Relaxed surfaces of LiBiSeTe (R3m)

Miller indices refer to the conventional cell with roughly a = 4.2 Å, c = 20.1 Å. A slab's termination, or an adsorbate's site, needn't be the most stable one. Unless it was free, the lattice is the bulk crystal's, which may come from another functional.

A (1 0 -1 10) slab (7 Bi, 7 Li, 7 Se and 7 Te atoms), relaxed in r2SCAN+rVV10 with the first 11 atoms held:
28
Lattice="4.2282 0 0 0 14.006 0 0 0 27.6911" pbc="T T F"
Te 0 11.588 11.481
Bi 0 2.755 12.244
Li 2.114 9.548 12.618
Se 0 7.869 13.112
Te 2.114 0.773 13.277
Bi 2.114 5.946 14.04
Li 0 12.739 14.414
Se 2.114 11.06 14.908
Te 0 3.964 15.073
Bi 0 9.137 15.836
Li 2.114 1.924 16.21
Li 0 13.596 7.584
Se 2.114 12.282 7.78
Bi 0 10.187 8.862
Se 0 1.472 9.309
Li 2.114 2.904 9.347
Te 2.114 8.259 9.621
Bi 2.114 13.53 10.372
Li 0 6.341 11.022
Se 2.114 4.633 11.138
Se 0 0.306 16.736
Te 2.114 7.102 16.796
Bi 2.114 12.203 17.828
Li 0 4.768 17.971
Se 2.114 3.403 18.357
Te 0 10.242 18.675
Bi 0 1.44 19.223
Te 2.114 13.566 20.453

A (11-20) slab (7 Bi, 7 Li, 7 Se and 7 Te atoms), relaxed in r2SCAN+rVV10:
28
Lattice="7.2903 0 0 -2.4522 6.9006 0 0 0 27.1445" pbc="T T F"
Te 0.307 5.334 7.005
Se 5.272 1.848 7.371
Bi 2.722 3.596 7.362
Li 7.176 0.171 7.573
Li -1.05 3.673 8.911
Bi 4.024 0.153 9.133
Se 3.991 5.154 9.198
Te 1.451 1.77 9.294
Te 0.1 5.114 11.41
Se 5.195 1.719 11.549
Bi 2.695 3.572 11.513
Li 7.19 0.031 11.657
Bi 3.978 0.092 13.572
Te 1.412 1.738 13.572
Li 6.072 3.418 13.572
Se 3.976 5.203 13.572
Li 7.19 0.031 15.488
Se 5.195 1.719 15.596
Bi 2.695 3.572 15.632
Te 0.1 5.114 15.734
Te 1.451 1.77 17.851
Se 3.991 5.154 17.946
Bi 4.024 0.153 18.012
Li -1.05 3.673 18.233
Li 7.176 0.171 19.572
Se 5.272 1.848 19.773
Bi 2.722 3.596 19.783
Te 0.307 5.334 20.14

A (10-17) slab (7 Bi, 7 Li, 7 Se and 7 Te atoms), relaxed in r2SCAN+rVV10 with the first 12 atoms held:
28
Lattice="4.2282 0 0 -2.1141 10.9631 0 0 0 29.7341" pbc="T T F"
Li 0 5.675 11.819
Se 2.114 3.938 12.031
Bi 0 1.889 12.632
Te 0 10.728 13.326
Li 2.114 8.529 14.113
Se 0 6.792 14.326
Bi 2.114 4.743 14.926
Te 0 2.618 15.621
Li 2.114 0.42 16.408
Se 2.114 9.646 16.62
Bi 0 7.597 17.221
Te 2.114 5.472 17.915
Se -0.001 9.287 7.462
Li 2.114 10.646 7.504
Bi 2.114 7.028 8.121
Te -0.001 4.986 8.6
Se -0.001 1.181 9.606
Li 2.115 2.934 9.641
Bi 0 10.089 10.225
Te 2.113 7.928 10.908
Li 0.001 3.323 18.925
Se 2.115 1.589 19.059
Bi 2.113 10.338 19.694
Te -0.001 8.235 20.221
Li 2.116 5.701 20.848
Se 0.001 4.33 21.263
Bi 2.115 2.258 21.726
Te 0.001 0.168 22.547

A (10-14) slab (5 Bi, 5 Li, 5 Se and 5 Te atoms), relaxed in r2SCAN+rVV10 with the first 4 atoms held:
20
Lattice="4.2282 0 0 0 8.4277 0 0 0 26.6671" pbc="T T F"
Se 0 0.35 13.199
Bi 2.114 6.643 13.219
Te 0 4.409 13.309
Li 2.114 2.079 13.468
Te 0 0.213 7.2
Bi 2.114 2.315 7.316
Se 0 4.648 7.318
Li 2.114 6.23 7.578
Bi 0 4.635 10.106
Li 0 0.024 10.157
Te 2.114 2.362 10.242
Se 2.114 6.73 10.255
Bi 0 0.271 16.275
Se 2.114 2.516 16.317
Te 2.114 6.547 16.286
Li 0 4.214 16.427
Bi 2.114 2.565 19.049
Se 0 4.573 19.033
Li 2.114 6.317 19.14
Te 0 0.228 19.315

A (0001) slab (2 Bi, 2 Li, 2 Se and 2 Te atoms), relaxed in r2SCAN+rVV10 with the first 3 atoms held:
8
Lattice="4.2282 0 0 -2.1141 3.6617 0 0 0 26.208" pbc="T T F"
Se 2.114 1.221 10.854
Li 0 0 12.108
Te 0 2.441 14.099
Te 0 0 7.177
Bi 0 2.441 8.953
Bi 2.114 1.221 15.916
Se 0 0 17.901
Li 0 2.441 18.496

A (0001) slab (8 Bi, 8 Li, 8 Se and 8 Te atoms), relaxed in r2SCAN+rVV10 with the first 12 atoms held:
32
Lattice="8.4563 0 0 -4.2282 7.3234 0 0 0 28.199" pbc="T T F"
Se 0 0 12.845
Se 4.228 0 12.845
Se -2.114 3.662 12.845
Se 2.114 3.662 12.845
Li 0 2.441 14.099
Li 4.228 2.441 14.099
Li -2.114 6.103 14.099
Li 2.114 6.103 14.099
Te 2.114 1.221 16.091
Te 6.342 1.221 16.091
Te 0 4.882 16.091
Te 4.228 4.882 16.091
Li 0 0 8.176
Te 4.228 2.441 9.177
Te 0 2.51 9.196
Te -2.055 6.068 9.196
Te 2.055 6.068 9.196
Bi 2.107 1.216 10.962
Bi 6.349 1.216 10.962
Bi 4.228 4.891 10.962
Bi 0 4.882 11.259
Bi -2.112 3.663 17.899
Bi 2.112 3.663 17.899
Bi 0 7.321 17.899
Bi 0 0 18.076
Se 0 2.392 19.763
Se 4.228 2.441 19.848
Se -2.157 6.127 19.763
Se 2.157 6.127 19.763
Li 2.11 1.218 20.484
Li 6.347 1.218 20.484
Li 4.228 4.888 20.484
